Relaxed point defects in Ba4CaBiGa2 (I4/mcm)

Each is one defect in a periodic cell, named by the atoms that it adds and removes. Nearby atoms may have rearranged, and its site needn't be the most stable one. Unless it was free, the lattice is the bulk crystal's, which may come from another functional.

One Ca vacancy (Ba24Bi6Ca5Ga12, net moment 9.3 μB), relaxed in r2SCAN:
47
Lattice="4.3891 4.3891 8.3092 -8.7781 8.7781 0 0 -26.3343 0" pbc="T T T"
Ga -5.097 -18.559 0.017
Ga -7.741 -13.865 0.027
Ga -0.932 -12.242 0.035
Ga -3.445 -7.87 0.019
Ga -5.333 -0.924 0.025
Ga -7.904 3.421 0.008
Ca -4.389 4.389 0
Ca -4.437 -13.208 0.284
Ca -0.045 -8.777 0.334
Ba -6.224 -16.074 2.1
Ba -1.533 2.606 2.096
Ba -7.287 6.126 2.123
Ba -2.661 -19.161 2.241
Ba -1.535 -14.868 2.248
Ba -5.994 -7.169 2.241
Ba -2.663 -1.536 2.186
Ba -7.189 -11.395 2.309
Ba -2.826 -10.409 2.287
Ba -1.703 -5.946 2.335
Ba -7.094 -2.867 2.268
Ba -6.026 1.664 2.313
Bi -4.444 -13.292 3.867
Bi -4.34 4.418 3.916
Bi -0.017 -8.83 4.004
Bi -4.372 -4.337 4.305
Bi -0.049 -17.585 4.393
Bi 0.055 0.125 4.443
Ba 1.637 -14.831 5.996
Ba 2.705 -10.3 6.041
Ba -2.686 -7.221 5.975
Ba -1.563 -2.758 6.022
Ba 2.8 -1.772 6
Ba -1.726 -11.631 6.123
Ba 1.605 -5.998 6.069
Ba -2.854 1.701 6.061
Ba -1.728 5.994 6.068
Ba 2.898 -19.293 6.186
Ba -2.856 -15.773 6.213
Ba 1.835 2.907 6.209
Ca -4.344 -4.39 7.975
Ca 0.048 0.041 8.026
Ga 3.515 -16.588 8.302
Ga 0.944 -12.243 8.285
Ga -0.944 -5.297 8.29
Ga -3.457 -0.925 8.274
Ga 3.352 0.698 8.282
Ga 0.708 5.392 8.292
